Relaxed surfaces of MnFeMo (P4122)

Miller indices refer to the conventional cell with roughly a = 4.8 Å, c = 6.8 Å. A slab's termination, or an adsorbate's site, needn't be the most stable one. Unless it was free, the lattice is the bulk crystal's, which may come from another functional.

A (100) slab (12 Fe, 12 Mn and 12 Mo atoms, net moment 27.6 μB), relaxed in r2SCAN with the first 12 atoms held:
36
Lattice="4.9192 0 0 0 6.7279 0 0 0 27.7717" pbc="T T F"
Fe 1.222 0 12.065
Fe 3.698 3.364 12.065
Mn 0 1.682 13.235
Fe 2.46 1.682 13.2
Mo 1.306 4.155 13.283
Mo 3.614 5.937 13.283
Mn 1.189 0 14.453
Mn 3.73 3.364 14.453
Mo 3.614 0.791 15.623
Mo 1.306 2.573 15.623
Mn 0 5.046 15.672
Fe 2.46 5.046 15.706
Fe 3.577 3.914 7.294
Fe 1.342 6.177 7.294
Fe 2.46 1.682 8.22
Mn 0 1.682 8.312
Mo 1.268 4.15 8.722
Mo 3.651 5.942 8.722
Mn 1.245 0.096 9.672
Mn 3.675 3.268 9.672
Mo 3.651 0.792 10.892
Mo 1.268 2.572 10.892
Mn 0 5.046 10.9
Fe 2.46 5.046 10.958
Fe 3.698 3.38 16.87
Fe 1.221 6.712 16.87
Fe 2.46 1.682 17.921
Mn 0 1.682 17.978
Mo 1.289 4.173 18.077
Mo 3.631 5.919 18.077
Mn 1.108 0.019 19.375
Mn 3.811 3.345 19.375
Mo 3.478 0.692 20.102
Mo 1.442 2.672 20.102
Fe 2.46 5.046 20.383
Mn 0 5.046 20.77

A (100) slab (24 Fe, 24 Mn and 24 Mo atoms, net moment 53.9 μB), relaxed in r2SCAN:
72
Lattice="6.7279 0 0 0 9.8384 0 0 0 28.9062" pbc="T T F"
Fe 6.193 3.895 7.354
Fe 3.899 5.943 7.354
Mn 1.682 0 8.159
Fe 1.581 2.467 8.302
Mn 1.682 4.919 8.316
Fe 1.783 7.372 8.302
Mo 6.026 1.497 8.779
Mo 4.11 3.661 8.807
Mo 5.982 6.178 8.807
Mo 4.066 8.341 8.779
Mn 3.321 1.199 9.501
Mn 0.043 8.639 9.501
Mn 0.053 3.751 9.727
Mn 3.311 6.088 9.727
Mo 0.793 1.282 10.825
Mo 2.571 8.557 10.825
Mn 5.046 0 10.872
Mo 2.54 3.644 10.905
Mo 0.824 6.195 10.905
Fe 5.023 2.467 10.992
Mn 5.046 4.919 10.952
Fe 5.068 7.372 10.992
Fe 3.337 1.215 12.016
Fe 0.027 8.624 12.016
Fe 6.724 3.721 12.102
Fe 3.368 6.117 12.102
Mn 1.682 0 13.223
Fe 1.677 2.459 13.209
Fe 1.687 7.38 13.209
Mo 5.931 1.305 13.274
Mo 4.159 3.616 13.308
Mn 1.682 4.919 13.27
Mo 5.933 6.223 13.308
Mo 4.161 8.534 13.274
Mn 3.369 1.189 14.437
Mn 6.723 8.65 14.437
Mn 0.005 3.731 14.469
Mn 3.359 6.108 14.469
Mn 5.046 0 15.636
Mo 0.795 1.304 15.598
Mo 2.567 3.614 15.632
Mo 0.797 6.224 15.632
Mo 2.569 8.535 15.598
Fe 5.041 2.461 15.697
Mn 5.046 4.919 15.683
Fe 5.051 7.378 15.697
Fe 3.36 1.198 16.804
Fe 0.004 8.641 16.804
Fe 6.701 3.704 16.89
Fe 3.391 6.134 16.89
Fe 1.66 2.452 17.914
Fe 1.704 7.386 17.914
Mn 1.682 0 17.954
Mo 5.904 1.275 18.001
Mn 1.682 4.919 18.034
Mo 4.188 8.563 18.001
Mo 4.157 3.637 18.081
Mo 5.935 6.201 18.081
Mn 3.417 1.169 19.179
Mn 6.674 8.67 19.179
Mn 6.685 3.72 19.406
Mn 3.407 6.119 19.406
Mo 0.746 1.258 20.099
Mo 2.662 3.422 20.127
Mo 0.702 6.416 20.127
Mo 2.618 8.58 20.099
Mn 5.046 0 20.59
Fe 4.945 2.452 20.604
Fe 5.147 7.386 20.604
Mn 5.046 4.919 20.747
Fe 2.829 1.024 21.552
Fe 0.535 8.815 21.552

A (001) slab (8 Fe, 8 Mn and 8 Mo atoms, net moment 19.2 μB), relaxed in r2SCAN with the first 9 atoms held:
24
Lattice="4.7754 0 0 0 4.9192 0 0 0 27.1447" pbc="T T F"
Mn 0 1.189 11.445
Fe 2.388 1.222 11.445
Mo 1.17 3.614 12.236
Mn 3.557 0 13.127
Fe 3.522 2.46 13.127
Mo 1.17 1.306 14.018
Mn 0 3.73 14.809
Fe 2.388 3.698 14.809
Mo 3.606 1.306 15.6
Mo 1.421 1.153 7.684
Mn 0.098 3.644 7.683
Fe 2.541 3.578 8.144
Mo 3.63 1.226 8.969
Fe 1.205 2.51 9.758
Mn 1.198 4.898 9.751
Mo 3.603 3.636 10.658
Mn 1.217 0.018 16.486
Fe 1.235 2.438 16.482
Mo 3.588 3.645 17.337
Mn 0.012 1.218 18.295
Fe 2.411 1.247 18.251
Mo 1.132 3.616 18.785
Fe 3.461 2.774 19.698
Mn 3.52 0.203 20.116

A (101) slab (12 Fe, 12 Mn and 12 Mo atoms, net moment 27.7 μB), relaxed in r2SCAN with the first 12 atoms held:
36
Lattice="4.9192 0 0 0 8.2504 0 0 0 24.8993" pbc="T T F"
Mn 1.189 2.722 11.233
Mn 0 4.799 11.213
Fe 2.46 4.819 11.184
Fe 3.698 6.848 11.233
Mn 0 0.646 11.253
Fe 2.46 0.625 11.281
Mo 3.614 2.69 12.644
Mo 1.306 6.787 12.684
Fe 1.222 1.34 13.18
Mn 3.73 5.465 13.18
Mo 1.306 4.144 13.676
Mo 3.614 8.241 13.715
Mn 0.305 5.551 6.925
Mn 0.262 2.881 7.087
Fe 2.769 4.192 7.131
Mn 0.087 8.171 7.076
Fe 2.96 1.73 7.448
Fe 2.429 6.917 7.436
Mo 1.225 1.27 9.038
Fe 1.299 4.086 9.045
Mo 3.716 5.46 8.995
Mn 3.638 8.197 9.141
Mo 3.644 2.73 9.838
Mo 1.243 6.877 9.804
Fe 2.487 2.06 15.143
Mn 4.884 2.077 15.107
Mn 0.016 6.171 15.098
Fe 2.425 6.156 15.139
Mn 1.216 8.222 15.113
Fe 3.662 4.099 15.188
Mo 1.262 4.109 16.392
Mo 3.702 8.112 16.469
Mo 1.369 1.131 17.202
Mo 3.725 5.603 17.269
Fe 1.312 6.717 17.266
Mn 3.769 2.709 17.415

A (211) slab (24 Fe, 24 Mn and 24 Mo atoms, net moment 57.9 μB), relaxed in r2SCAN with the first 24 atoms held:
72
Lattice="8.3345 0 0 -2.5276 9.2671 0 0 0 26.1484" pbc="T T F"
Mn 1.358 3.443 11.383
Fe 0.094 8.12 11.455
Mo 5.563 2.219 12.175
Mo 4.21 6.723 12.197
Fe -0.094 1.723 12.376
Mn 3.417 4.043 12.444
Mn -0.702 4.099 12.41
Mn -1.358 6.4 12.448
Fe -1.994 8.699 12.43
Fe 2.182 8.71 12.423
Mo 1.409 6.027 12.615
Mo 2.583 1.314 12.72
Mn 6.789 0.04 13.429
Fe 5.525 4.717 13.501
Mo 1.306 3.32 14.243
Mo 0.132 8.083 14.222
Fe 2.809 7.587 14.422
Mn 0.514 0.639 14.49
Mn 4.729 0.696 14.456
Mn 4.073 2.997 14.494
Fe -0.721 5.307 14.47
Fe 3.437 5.296 14.476
Mo 6.84 2.624 14.661
Mo 5.487 7.178 14.766
Mn 1.367 1.057 7.015
Fe 0.19 5.813 7.408
Mn 3.42 1.585 8.14
Mn 7.656 1.609 8.243
Mn 7.02 3.955 8.212
Fe 5.856 8.567 8.233
Fe 2.219 6.192 8.254
Fe 6.392 6.239 8.299
Mo 4.246 4.266 8.485
Mo 3.058 9.033 8.457
Mo 1.405 3.594 8.726
Mo 0.053 8.109 8.745
Fe 5.518 2.25 9.322
Mn 4.306 6.873 9.299
Mo 1.32 0.865 10.121
Mo 0.106 5.596 10.125
Mn 4.059 0.544 10.393
Fe -0.761 2.841 10.362
Fe 3.425 2.799 10.362
Fe 2.812 5.151 10.355
Mn -2.034 7.478 10.385
Mn 2.192 7.464 10.38
Mo 6.823 0.152 10.589
Mo 5.511 4.71 10.658
Fe 2.621 1.3 15.521
Mn 1.351 5.915 15.452
Mo 5.55 4.643 16.28
Mo 4.213 9.234 16.295
Fe -0.086 4.186 16.547
Mn 3.491 6.5 16.517
Mn -0.791 6.59 16.467
Mn -1.399 8.81 16.516
Fe 0.531 1.945 16.586
Fe 4.742 1.903 16.565
Mo 2.621 3.774 16.656
Mo 1.402 8.44 16.711
Mn 6.774 2.526 17.744
Fe 5.497 7.119 17.734
Mo 2.658 1.068 17.999
Mo 1.216 5.972 18.01
Mo 8.004 0.24 18.436
Mo 6.769 5.116 18.457
Fe 5.199 0.678 18.585
Fe 3.306 7.78 18.601
Mn 4.414 3.092 18.74
Mn 3.876 5.385 18.673
Mn 0.941 3.239 18.804
Fe -0.581 7.77 18.754

A (103) slab (24 Fe, 24 Mn and 24 Mo atoms, net moment 53.4 μB), relaxed in r2SCAN with the first 26 atoms held:
72
Lattice="4.9192 0 0 0 15.8273 0 0 0 26.7596" pbc="T T F"
Mn 1.189 7.182 11.35
Fe 3.698 15.096 11.35
Mo 1.306 11.54 12.146
Mo 3.614 3.582 12.167
Fe 2.46 9.032 12.34
Mn 0 1.042 12.375
Fe 2.46 1.011 12.39
Fe 1.222 5.021 12.365
Mn 0 9 12.354
Mn 3.73 12.935 12.365
Mo 3.614 6.46 12.563
Mo 1.306 14.33 12.584
Mn 1.189 2.86 13.38
Fe 3.698 10.774 13.38
Mo 1.306 7.217 14.176
Mo 3.614 15.087 14.197
Fe 1.222 0.699 14.395
Mn 0 4.678 14.384
Fe 2.46 4.709 14.37
Mn 3.73 8.612 14.395
Mn 0 12.547 14.405
Fe 2.46 12.515 14.42
Mo 3.614 2.137 14.593
Mo 1.306 10.007 14.613
Fe 3.698 6.451 15.41
Mn 1.189 14.365 15.41
Mn 1.357 15.732 7.151
Mn 3.666 6.04 8.046
Mn 4.909 9.586 8.088
Mn 0.023 1.774 8.168
Fe 1.23 13.637 8.22
Fe 2.469 1.835 8.263
Mo 1.24 4.284 8.449
Fe 2.548 9.34 8.379
Mo 3.586 12.199 8.393
Mo 3.765 15.033 8.652
Mo 1.235 7.145 8.863
Fe 3.677 3.617 9.198
Mn 1.196 11.432 9.193
Mo 1.302 0.021 10.1
Mo 3.676 7.92 10.187
Mn 3.74 1.443 10.3
Fe 2.52 5.367 10.347
Fe 1.237 9.363 10.318
Fe 2.407 13.354 10.314
Mn 4.878 5.349 10.354
Mn 0.008 13.298 10.352
Mo 3.624 10.799 10.526
Mo 1.318 2.857 10.56
Mo 1.283 2.869 16.176
Mo 3.614 10.734 16.251
Fe 2.539 0.385 16.428
Mn 4.913 0.395 16.435
Mn 3.713 4.294 16.447
Mn 0.019 8.23 16.434
Fe 2.39 8.201 16.43
Fe 1.218 12.158 16.467
Mo 1.264 5.698 16.558
Mo 3.664 13.646 16.636
Fe 3.698 2.235 17.576
Mn 1.141 9.966 17.66
Mo 3.711 6.487 17.953
Mo 1.355 14.431 18.031
Mo 1.357 1.588 18.324
Fe 2.332 4.269 18.436
Mo 3.548 9.341 18.37
Fe 2.519 11.852 18.398
Fe 1.374 7.307 18.521
Mn 3.822 0.031 18.718
Mn 4.893 4.066 18.697
Mn 0.018 12.004 18.683
Fe 3.153 13.68 19.556

A (112) slab (20 Fe, 20 Mn and 20 Mo atoms, net moment 48.8 μB), relaxed in r2SCAN with the first 24 atoms held:
60
Lattice="6.8559 0 0 -0.2034 9.6035 0 0 0 25.4869" pbc="T T F"
Fe 2.638 5.311 10.946
Mn 2.681 0.466 10.988
Fe 6.069 2.884 10.972
Mn 6.003 7.661 10.996
Mo 1.778 2.873 12.091
Mo 0.081 0.517 12.187
Mn 4.383 1.677 12.156
Mn 4.378 4.071 12.163
Mo 0.122 5.268 12.236
Fe 4.316 6.455 12.18
Mo 1.752 7.574 12.189
Fe 4.218 8.829 12.206
Fe 6.167 2.866 13.346
Fe 2.743 0.439 13.372
Mn 2.677 5.216 13.396
Mn 6.007 7.625 13.388
Mo 5.308 0.427 14.491
Mn 1.052 1.625 14.564
Mo 3.652 2.823 14.637
Fe 0.99 4.01 14.58
Mo 5.281 5.129 14.59
Fe 0.892 6.384 14.606
Mo 3.408 7.675 14.587
Mn 0.853 8.836 14.556
Mn 4.221 6.595 7.18
Mn 4.177 9.019 7.188
Fe 4.198 1.846 7.29
Fe 4.281 4.162 7.253
Mo 1.849 2.9 7.729
Mo 6.699 5.403 7.709
Mo 1.683 7.61 7.746
Mo -0.012 0.59 7.764
Mn 2.65 0.445 8.473
Mn 6.023 2.926 8.452
Fe 2.578 5.277 8.476
Fe 5.954 7.794 8.461
Mo 5.145 5.347 9.682
Mo 5.288 0.464 9.775
Mo 3.435 2.936 9.796
Mn 0.865 4.117 9.838
Mn 0.856 6.499 9.835
Mo 3.445 7.696 9.798
Fe 0.777 8.883 9.822
Fe 0.915 1.671 9.857
Fe 2.881 0.403 15.823
Mn 6.156 2.811 15.834
Mn 2.77 5.202 15.814
Fe 6.021 7.571 15.842
Mo 0.187 0.35 16.712
Mo 1.811 7.524 16.711
Mo 2.029 2.76 16.772
Mo 0.111 5.205 16.806
Fe 4.491 1.563 17.161
Fe 4.441 3.904 17.211
Mn 4.332 8.759 17.179
Mn 4.421 6.332 17.272
Fe 6.663 7.699 18.139
Fe 2.187 4.945 18.224
Mn 6.715 2.698 18.297
Mn 2.25 0.35 18.365

A (110) slab (16 Fe, 16 Mn and 16 Mo atoms, net moment 37 μB), relaxed in r2SCAN with the first 18 atoms held:
48
Lattice="6.7279 0 0 0 6.8559 0 0 0 27.4822" pbc="T T F"
Mn 3.364 0.65 11.637
Fe 0 4.113 11.603
Mn 1.682 5.804 11.591
Fe 5.046 2.434 11.651
Mo 0.791 1.548 12.395
Mo 4.155 4.901 12.535
Mn 5.046 0.645 13.339
Fe 3.364 2.336 13.327
Fe 1.682 4.015 13.279
Mn 0 5.799 13.293
Mo 5.937 3.245 14.143
Mo 2.573 6.53 14.214
Fe 0 0.583 15.029
Mn 1.682 2.274 15.017
Mn 3.364 3.976 15.063
Fe 5.046 5.761 15.078
Mo 0.791 4.874 15.821
Mo 4.155 1.371 15.962
Mo 5.95 3.517 7.789
Mo 2.669 6.817 7.781
Mn 3.323 4.18 7.986
Fe 6.717 0.72 8.121
Mn 1.715 2.511 8.05
Fe 5.075 5.99 8.132
Mo 4.19 1.585 9.15
Mo 0.821 5.052 9.096
Fe 1.681 0.705 9.868
Mn 0.052 2.438 9.909
Mn 5.036 4.164 9.91
Fe 3.399 5.822 9.903
Mo 5.927 6.749 10.73
Mo 2.587 3.213 10.803
Fe 1.672 0.499 16.728
Mn 6.688 2.27 16.685
Mn 5.034 3.947 16.73
Fe 3.338 5.682 16.744
Mo 2.565 3.043 17.593
Mo 5.95 6.527 17.557
Fe 5.091 2.175 18.539
Fe 6.675 3.915 18.507
Mn 1.682 5.552 18.513
Mn 3.316 0.467 18.573
Mo 0.777 1.412 19.049
Mo 4.3 4.701 19.083
Fe 3.403 2.415 20.108
Fe 1.577 3.665 20.192
Mn 4.987 0.453 20.322
Mn 6.722 5.697 20.304

A (102) slab (16 Fe, 16 Mn and 16 Mo atoms, net moment 37.2 μB), relaxed in r2SCAN with the first 18 atoms held:
48
Lattice="4.9192 0 0 0 11.6825 0 0 0 24.9336" pbc="T T F"
Mn 0 1.91 10.797
Fe 2.46 1.881 10.817
Mo 1.306 11.128 11.443
Mn 1.189 3.875 11.47
Mo 1.306 8.304 11.497
Mn 3.73 9.716 11.47
Mn 0 5.839 12.143
Fe 2.46 5.868 12.123
Fe 1.222 1.923 12.845
Mo 3.614 3.374 12.79
Fe 3.698 7.764 12.845
Mo 3.614 0.471 12.9
Mn 0 9.688 13.547
Fe 2.46 9.66 13.567
Mo 1.306 4.4 14.247
Mn 3.73 5.812 14.22
Mo 1.306 7.224 14.193
Mn 1.189 11.653 14.22
Fe 1.232 10.119 7.219
Fe 3.245 3.808 7.365
Mo 3.583 8.363 7.64
Mo 3.69 10.869 7.615
Mn 0.026 5.675 7.847
Fe 2.54 5.837 8.088
Mn 3.719 1.79 8.524
Mn 1.147 7.803 8.533
Mo 1.256 3.324 8.838
Mo 1.274 0.485 8.885
Fe 2.371 9.751 9.445
Mn 0.004 9.733 9.452
Fe 1.214 5.826 10.039
Mo 3.62 7.287 10.036
Mo 3.635 4.353 10.125
Fe 3.684 11.66 10.15
Fe 2.514 1.97 14.875
Mn 4.869 1.962 14.858
Mo 3.658 11.158 15.456
Mo 3.677 8.318 15.582
Fe 1.26 9.73 15.642
Fe 3.697 3.869 15.729
Fe 2.433 5.801 16.27
Mn 4.902 5.904 16.405
Mo 1.255 3.383 16.588
Mo 1.223 0.57 16.661
Mn 1.349 7.874 17.144
Mn 3.642 1.679 17.288
Fe 2.492 10.33 17.551
Mn 4.868 10.003 17.752

A (210) slab (20 Fe, 20 Mn and 20 Mo atoms, net moment 47.6 μB), relaxed in r2SCAN:
60
Lattice="6.7279 0 0 0 10.9361 0 0 0 25.427" pbc="T T F"
Fe 2.728 10.506 7.358
Mn 0.922 1.103 7.593
Fe 0.401 5.754 8.017
Mn 2.583 7.971 8.14
Mn 6.004 2.86 8.235
Mo 0.301 9.408 8.158
Mo 2.007 3.573 8.253
Fe 4.417 4.377 8.9
Mn 4.321 9.544 8.857
Mo 3.437 1.511 9.028
Fe 5.89 0.519 9.307
Fe 2.64 5.846 9.335
Mo 5.063 6.891 9.278
Mn 0.921 7.422 9.889
Mo 1.722 10.281 9.928
Fe 0.877 2.008 10.018
Mo 0.132 4.732 10.208
Mn 2.657 3.657 10.604
Mn 6.013 9.192 10.576
Fe 4.325 10.769 11.018
Mo 3.522 7.955 11.103
Mo 5.112 2.515 11.163
Mn 4.238 5.241 11.207
Fe 2.62 1.42 11.579
Fe 5.986 6.934 11.72
Mo 0.148 0.432 12.106
Fe 0.944 8.519 12.097
Mn 0.991 3.1 12.238
Mo 1.73 5.855 12.165
Mn 2.613 10.159 12.629
Mn 5.977 4.693 12.798
Mn 4.355 0.815 13.189
Mo 3.512 3.483 13.321
Fe 4.308 6.333 13.33
Mo 5.094 8.997 13.262
Fe 2.622 7.917 13.707
Fe 5.984 2.495 13.848
Mn 0.874 9.611 14.22
Mo 1.748 1.401 14.264
Mo 0.158 6.896 14.324
Fe 0.961 4.083 14.409
Mn 6.021 0.258 14.823
Mn 2.649 5.66 14.851
Mo 3.496 10.119 15.219
Fe 4.241 1.907 15.409
Mo 5.085 4.57 15.499
Mn 4.284 7.429 15.538
Fe 2.526 3.396 16.12
Mo 1.699 7.96 16.149
Fe 6.004 9.005 16.092
Mo 0.073 2.405 16.4
Fe 1.053 10.475 16.527
Mn 0.958 5.308 16.57
Mo 5.371 0.343 17.174
Mn 2.64 1.056 17.192
Mo 3.665 5.444 17.269
Mn 5.947 6.881 17.287
Fe 3.764 9.098 17.41
Mn 4.286 2.812 17.834
Fe 6.092 4.345 18.069

A (111) slab (16 Fe, 16 Mn and 16 Mo atoms, net moment 39.1 μB), relaxed in r2SCAN with the first 16 atoms held:
48
Lattice="6.8559 0 0 3.3262 7.5502 0 0 0 26.7423" pbc="T T F"
Mo 1.955 0.561 11.503
Fe 2.743 3.277 11.839
Fe 7.846 7.046 11.85
Mo 3.652 5.939 12.281
Mn 6.211 0.99 12.624
Mn 7.908 4.781 12.592
Mo 5.308 3.622 12.904
Mn 7.912 2.509 13.346
Mn 6.206 6.259 13.397
Mo 3.611 1.419 13.744
Fe 2.841 4.015 14.097
Fe 1.095 0.201 14.172
Mo 8.811 6.556 14.556
Fe 6.273 1.722 14.893
Fe 4.52 5.491 14.903
Mo 7.181 4.384 15.334
Mn 3.129 1.439 7.189
Fe 7.745 3.24 7.83
Fe 8.909 7.087 7.996
Mo 3.466 4.134 8.054
Fe 0.984 1.078 8.738
Mo 5.357 2.248 8.675
Fe 6.394 4.97 8.751
Mo 3.62 0.009 9.445
Mn 4.346 6.333 9.39
Mn 2.663 2.537 9.531
Mo 8.7 5.145 9.937
Mn 6.207 0.251 10.307
Mn 4.471 4.104 10.363
Mo 6.996 2.976 10.714
Fe 6.158 5.579 11.035
Fe 4.426 1.794 11.162
Mn 4.572 3.211 15.626
Mn 6.225 6.993 15.677
Mo 1.976 2.097 15.995
Mn 4.618 0.895 16.324
Mn 2.854 4.762 16.44
Mo 3.639 7.423 16.814
Fe 6.356 2.467 17.272
Fe 7.95 6.191 17.326
Mo 5.512 5.06 17.435
Fe 2.998 0.234 18.024
Mo 3.834 2.779 18.01
Fe 7.974 3.933 18.042
Mo 5.637 0.437 18.691
Mn 3.026 5.313 18.809
Mn 1.266 1.653 18.879
Mn 4.785 6.737 19.686

A (201) slab (20 Fe, 20 Mn and 20 Mo atoms, net moment 49.7 μB), relaxed in r2SCAN with the first 22 atoms held:
60
Lattice="4.9192 0 0 0 14.278 0 0 0 25.5326" pbc="T T F"
Mo 1.306 0.436 10.917
Mn 1.189 4.743 11.205
Fe 1.222 11.882 11.205
Mo 1.306 9.05 11.492
Fe 2.46 2.739 11.823
Mn 0 2.751 11.79
Mo 3.614 10.73 12.088
Fe 3.698 0.774 12.33
Mn 3.73 7.914 12.33
Mo 3.614 5.097 12.572
Fe 2.46 13.088 12.836
Mn 0 13.076 12.869
Mo 1.306 6.777 13.168
Fe 1.222 3.945 13.455
Mn 1.189 11.084 13.455
Mo 1.306 1.112 13.742
Mn 0 9.091 14.041
Fe 2.46 9.079 14.073
Mo 3.614 2.792 14.338
Fe 3.698 7.115 14.58
Mn 3.73 14.254 14.58
Mo 3.614 11.438 14.822
Mn 0.044 4.428 7.085
Fe 2.482 4.407 7.414
Mn 3.742 9.273 7.631
Fe 3.723 2.522 7.934
Mo 3.563 12.317 7.996
Mn 0.037 0.451 8.267
Fe 2.43 0.47 8.311
Mo 3.587 6.556 8.401
Fe 1.181 5.606 8.845
Mn 1.188 12.7 8.877
Mo 1.293 8.286 8.956
Mo 1.32 2.743 9.223
Fe 2.409 10.613 9.465
Mn 4.888 10.659 9.55
Mo 3.648 4.381 9.841
Mn 3.736 1.53 10.084
Fe 3.682 8.703 10.082
Mo 3.63 13.031 10.317
Fe 2.439 6.723 10.664
Mn 4.906 6.707 10.69
Fe 2.501 5.162 15.099
Mn 4.905 5.162 15.137
Mo 1.291 13.07 15.465
Mn 1.197 3.09 15.637
Mo 1.244 7.457 15.813
Fe 1.225 10.283 15.813
Mn 4.911 1.156 16.35
Fe 2.514 1.191 16.421
Mo 3.64 9.238 16.363
Mo 3.619 3.593 16.837
Fe 3.656 13.309 16.86
Mo 1.284 5.243 17.242
Mn 3.688 6.639 17.165
Fe 2.542 11.319 17.481
Mn 0.048 11.371 17.628
Mo 1.302 13.764 17.79
Fe 1.381 2.617 18.005
Mn 1.29 8.808 17.991

A (113) slab (24 Fe, 24 Mn and 24 Mo atoms, net moment 57.2 μB), relaxed in r2SCAN with the first 26 atoms held:
72
Lattice="6.8559 0 0 3.1229 12.2853 0 0 0 25.8194" pbc="T T F"
Mn 4.378 2.47 11.024
Mn 2.478 8.583 11.043
Mo 6.978 3.63 11.329
Fe 4.316 4.805 11.505
Fe 5.866 10.957 11.499
Mo 1.752 5.901 11.733
Fe 6.167 1.058 11.948
Fe 4.218 7.129 11.995
Mo 6.734 8.399 12.228
Mn 4.179 9.543 12.425
Mn 2.677 3.353 12.456
Mo 8.431 10.728 12.595
Mn 6.007 5.716 12.919
Mn 4.175 11.888 12.9
Mo 3.652 0.763 13.206
Fe 0.99 1.938 13.382
Fe 2.54 8.09 13.376
Mo 5.281 3.034 13.61
Fe 5.964 10.476 13.825
Fe 7.748 4.262 13.871
Mo 3.408 5.532 14.105
Mn 6.206 0.486 14.333
Mn 7.709 6.676 14.301
Mo 5.104 7.861 14.471
Mn 2.681 2.849 14.796
Mn 7.705 9.022 14.776
Mn 5.607 2.165 7.186
Fe 4.001 10.606 7.731
Fe 3.248 4.371 7.795
Mo 6.493 9.304 7.971
Fe 0.936 0.618 8.055
Fe 5.443 6.717 8.179
Mo 8.488 11.62 8.289
Mn 0.93 3.04 8.439
Mn 2.535 8.813 8.42
Mo 3.446 1.776 8.721
Mn 7.745 5.426 8.879
Mn 5.837 11.504 9.059
Mo 5.254 4.122 9.19
Fe 6.171 1.48 9.581
Fe 7.574 7.665 9.56
Mo 3.399 6.452 9.662
Mo 5.058 8.861 9.899
Fe 2.591 3.948 10.032
Fe 7.609 9.963 10.109
Mo 3.254 11.234 10.338
Mn 4.409 0.087 10.625
Mn 6.02 6.256 10.55
Mo 1.785 1.318 10.714
Mo 3.401 10.171 15.085
Fe 7.614 11.393 15.209
Fe 6.045 5.222 15.269
Mo 1.924 0.216 15.503
Fe 4.451 1.449 15.684
Fe 2.614 7.541 15.792
Mo 6.969 2.619 15.982
Mn 4.413 3.849 16.236
Mo 1.757 4.947 16.182
Mn 5.965 9.906 16.261
Mo 6.762 7.392 16.631
Mn 4.296 6.111 16.825
Mn 9.313 12.27 16.826
Mo 8.685 9.671 17.032
Fe 4.236 8.489 17.201
Fe 2.879 2.259 17.263
Mo 6.571 12.095 17.513
Fe 6.453 4.909 17.577
Fe 4.243 10.788 17.729
Mo 5.431 2.339 17.921
Mn 2.001 6.75 18.216
Mn 1.007 0.994 18.338
Mn 1.382 3.595 18.637
